Relaxed point defects in PbTa2O7 (C2/c)

Each is one defect in a periodic cell, named by the atoms that it adds and removes. Nearby atoms may have rearranged, and its site needn't be the most stable one. Unless it was free, the lattice is the bulk crystal's, which may come from another functional.

One O vacancy (O55Pb8Ta16), relaxed in r2SCAN:
79
Lattice="8.8311 2.4891 5.5539 9.2459 2.4891 -5.7125 8.6238 12.4455 11.1872" pbc="T T T"
O 9.027 2.907 -4.252
Ta 10.71 3.564 -3.949
O 10.557 4.747 -2.505
O 12.807 5.424 -1.265
Ta 10.829 6.192 -1.147
O 15.495 4.731 -0.264
O 6.688 2.291 -0.152
Pb 4.58 1.405 0.308
O 10.474 5.165 0.337
Ta 16.163 6.234 0.815
Ta 7.319 3.741 0.946
O 14.293 6.983 0.893
O 9.029 3.036 1.353
O 12.693 4.475 1.632
Ta 10.758 3.756 1.755
O 16.561 7.643 2.203
O 7.523 5.193 2.332
O 15.395 5.233 2.584
O 6.385 2.747 2.654
Pb 13.435 6.243 2.695
O 15.509 10.202 2.651
Pb 4.498 3.887 2.838
O 11.42 7.2 2.787
O 10.339 4.776 3.217
Ta 16.203 8.7 3.666
O 5.219 5.561 3.849
Ta 7.21 6.289 3.776
O 14.243 7.979 3.755
O 17.948 9.411 4.041
O 8.948 6.911 4.197
O 12.58 5.547 4.443
O 12.573 10.469 4.465
Ta 10.713 6.209 4.599
O 16.426 12.256 5.013
O 7.446 4.76 5.103
O 16.515 7.322 5.075
O 15.352 9.715 5.435
O 6.353 7.166 5.508
Pb 13.373 8.76 5.543
O 20.412 10.169 5.508
O 11.376 7.751 5.616
O 19.243 12.571 5.874
O 10.219 10.156 5.982
O 10.461 5.135 6.116
O 14.113 6.944 6.538
Ta 16.074 11.217 6.504
O 14.106 11.938 6.555
O 17.788 10.467 6.89
O 8.8 7.986 6.981
O 21.494 11.9 7.23
Ta 10.513 8.731 7.347
O 12.488 9.504 7.321
Ta 19.531 11.16 7.262
O 16.333 12.663 7.838
O 15.268 10.246 8.262
Pb 22.321 13.621 8.258
O 20.313 14.725 8.322
O 11.29 7.212 8.407
Pb 13.269 11.289 8.398
O 11.243 12.203 8.453
O 19.179 12.258 8.696
O 10.1 9.756 8.799
O 23.02 15.453 9.208
Ta 15.902 13.702 9.319
O 14.013 12.993 9.505
O 17.711 14.38 9.66
O 12.333 10.48 10.119
Ta 19.421 13.696 10.076
Ta 10.389 11.209 10.185
O 16.287 12.218 10.648
Pb 22.15 16.125 11.025
Pb 13.121 8.774 11.15
O 20.173 15.175 11.155
O 10.953 12.648 11.335
Ta 15.883 11.191 12.107
O 13.938 11.745 12.175
O 16.138 12.667 13.445
Ta 15.759 13.682 14.926
O 17.474 14.395 15.32
